Relaxed surfaces of CdAl2S4 (I-4)

Miller indices refer to the conventional cell with roughly a = 5.5 Å, c = 10.1 Å. A slab's termination, or an adsorbate's site, needn't be the most stable one. Unless it was free, the lattice is the bulk crystal's, which may come from another functional.

A (101) slab (6 Al, 3 Cd and 12 S atoms), relaxed in r2SCAN+rVV10 with the first 7 atoms held:
21
Lattice="5.5597 0 0 -2.7799 5.769 0 0 0 27.6284" pbc="T T F"
S 1.243 5.003 12.062
Cd 2.78 3.09 12.701
S 1.298 1.15 13.388
Al 0 5.305 13.919
S -1.243 3.575 14.659
Al 0 1.75 15.137
S 1.482 5.721 15.567
S 3.935 1.916 7.102
Cd 5.321 0.291 8.187
S 1.33 3.855 8.538
Al 2.853 2.232 8.945
S 1.612 0.511 9.837
Al -0.012 4.395 10.23
S 4.254 2.631 10.739
S 1.177 2.307 17.022
Cd 2.755 0.441 17.48
S -1.403 4.186 18.296
Al -0.013 2.487 18.921
Al 2.398 4.549 19.524
S 4.232 0.771 19.596
S 1.365 2.987 20.586

A (211) slab (10 Al, 5 Cd and 20 S atoms), relaxed in r2SCAN+rVV10 with the first 13 atoms held:
35
Lattice="6.4038 0 0 -0.8366 10.106 0 0 0 26.3191" pbc="T T F"
S 3.384 9.124 11.001
Al 4.779 4.953 11.415
S 2.681 5.633 11.886
Cd 3.99 1.33 12.019
S 1.6 2.093 12.383
S 0.22 8.68 12.806
Al 1.577 4.188 13.226
S 5.798 4.736 13.415
Al 0.788 0.565 13.83
S 5.094 1.245 14.3
Cd 5.567 7.047 14.433
S 3.177 7.811 14.798
S 2.633 4.292 15.22
S 4.11 0.844 7.596
S 2.713 7.306 7.787
S 1.482 3.609 8.134
Cd -0.029 1.64 8.545
Al 3.208 2.499 8.715
Al 2.517 9.13 8.892
S 0.364 9.793 9.392
Cd 1.699 5.924 9.517
S 5.628 6.426 9.974
S 4.772 2.987 10.245
Al 5.552 8.519 10.836
Al 3.201 9.877 15.707
S 1.852 0.375 15.79
Al 2.378 6.286 16.282
S 0.239 6.946 16.738
Cd 1.795 2.629 17.021
S 5.781 3.327 17.34
Al 5.245 5.429 17.54
S 4.204 9.899 17.672
Al 4.45 1.778 18.294
S 3.357 6.135 18.258
S 2.715 2.44 19.296
